Relaxed crystal structures

YC (C2/m), relaxed in rev-vdW-DF2:
{"group": "C2/m", "cell": {"a": 12.134, "b": 3.52, "c": 8.816, "beta": 130.82}, "sites": [["Y", "4i", 0.0609, 0, 0.3655], ["Y", "4i", 0.2986, 0, 0.8854], ["C", "4i", 0.3793, 0, 0.2047], ["C", "4i", 0.4239, 0, 0.4013]]}

Y3C (C2/m), relaxed in rev-vdW-DF2:
{"group": "C2/m", "cell": {"a": 6.21, "b": 10.784, "c": 6.341, "beta": 110.11}, "sites": [["C", "4g", 0, 0.1658, 0], ["Y", "4i", 0.2359, 0, 0.2399], ["Y", "8j", 0.2453, 0.1734, 0.7664]]}

YAlC (Cmcm), relaxed in rev-vdW-DF2:
{"group": "Cmcm", "cell": {"a": 3.402, "b": 11.361, "c": 5.033}, "sites": [["Y", "4c", 0, 0.1722, 0.25], ["Al", "4c", 0, 0.4301, 0.25], ["C", "4c", 0, 0.8271, 0.25]]}

YAlC (Cmcm), relaxed in rev-vdW-DF2:
{"group": "Cmcm", "cell": {"a": 3.589, "b": 16.032, "c": 3.696}, "sites": [["Y", "4c", 0, 0.176, 0.25], ["Al", "4c", 0, 0.445, 0.25], ["C", "4c", 0, 0.3256, 0.25]]}

YAlC (P4/nmm), no spin, relaxed in rev-vdW-DF2:
{"group": "P4/nmm", "origin": 2, "cell": {"a": 3.601, "c": 7.706}, "sites": [["Y", "2c", 0.25, 0.25, 0.1541], ["Al", "2c", 0.25, 0.25, 0.5846], ["C", "2c", 0.25, 0.25, 0.8368]]}

Y8C3N (R-3m), relaxed in rev-vdW-DF2:
{"group": "R-3m", "cell": {"a": 7.122, "c": 18.035}, "sites": [["Y", "6c", 0, 0, 0.2429], ["Y", "18h", 0.1661, 0.8339, 0.5742], ["C", "9d", 0.5, 0, 0.5], ["N", "3b", 0, 0, 0.5]]}

YCBr (C2/m), relaxed in rev-vdW-DF2:
{"group": "C2/m", "cell": {"a": 6.952, "b": 3.758, "c": 9.963, "beta": 100.1}, "sites": [["Y", "4i", 0.0872, 0, 0.3514], ["C", "4i", 0.4114, 0, 0.4614], ["Br", "4i", 0.3017, 0, 0.84]]}
